Relaxed point defects in In8As7P (F-43m)

Each is one defect in a periodic cell, named by the atoms that it adds and removes. Nearby atoms may have rearranged, and its site needn't be the most stable one. Unless it was free, the lattice is the bulk crystal's, which may come from another functional.

One interstitial Li atom (As28In32LiP4), relaxed in r2SCAN+rVV10 with the lattice free:
65
Lattice="0.0006 -0.0006 -12.1506 12.1506 0.0006 -0.0006 -0.0006 -12.1506 -0.0007" pbc="T T T"
As 3.043 -9.141 -12.148
As 9.106 -9.127 -12.15
P 12.136 -6.083 -12.142
As 3.03 -3.054 -12.149
In 7.562 -10.68 -10.664
In 10.646 -7.585 -10.662
In 1.487 -4.594 -10.662
In 4.582 -1.51 -10.663
In 1.515 -10.653 -10.634
In 4.554 -7.614 -10.634
In 7.591 -4.568 -10.634
In 10.62 -1.538 -10.634
As 6.076 -9.127 -9.119
As 12.128 -9.143 -9.131
As 3.045 -6.075 -9.13
As 9.106 -6.1 -9.119
As 0.002 -3.054 -9.119
As 6.068 -3.053 -9.12
As 3.03 -0.024 -9.119
As 9.106 -0.015 -9.12
In 1.515 -7.614 -7.672
In 4.569 -10.667 -7.618
In 10.649 -10.683 -7.577
In 7.563 -7.585 -7.579
In 4.585 -4.596 -7.576
In 10.608 -4.555 -7.617
In 1.487 -1.511 -7.579
In 7.591 -1.538 -7.605
As 3.031 -9.129 -6.078
As 9.095 -9.143 -6.098
P 6.084 -6.083 -6.09
As 12.149 -6.096 -6.077
As 9.106 -3.054 -6.073
As 3.045 -3.043 -6.097
As 6.073 -0.02 -6.075
P 12.136 -0.031 -6.09
In 1.486 -10.744 -4.588
In 7.591 -10.652 -4.56
Li 1.52 -7.618 -4.555
In 4.646 -7.584 -4.588
In 10.553 -7.613 -4.56
In 7.563 -4.593 -4.588
In 1.515 -4.5 -4.559
In 4.554 -1.539 -4.559
In 10.646 -1.51 -4.588
As 6.077 -9.14 -3.032
As 12.147 -9.129 -3.044
As 3.031 -6.095 -3.044
As 9.095 -6.075 -3.03
As 6.076 -3.053 -3.045
As 12.128 -3.042 -3.03
As 3.043 -0.025 -3.032
As 9.106 -0.023 -3.045
In 4.58 -10.679 -1.494
In 10.607 -10.667 -1.506
In 7.591 -7.613 -1.521
In 4.569 -4.554 -1.506
In 10.649 -4.596 -1.49
In 1.515 -1.539 -1.52
In 7.562 -1.509 -1.493
In 1.486 -7.584 -1.429
As 6.072 -6.097 -0.002
As 9.105 -3.053 -0.008
As -0.001 -0.02 -0.001
P 6.07 -0.018 -0.004
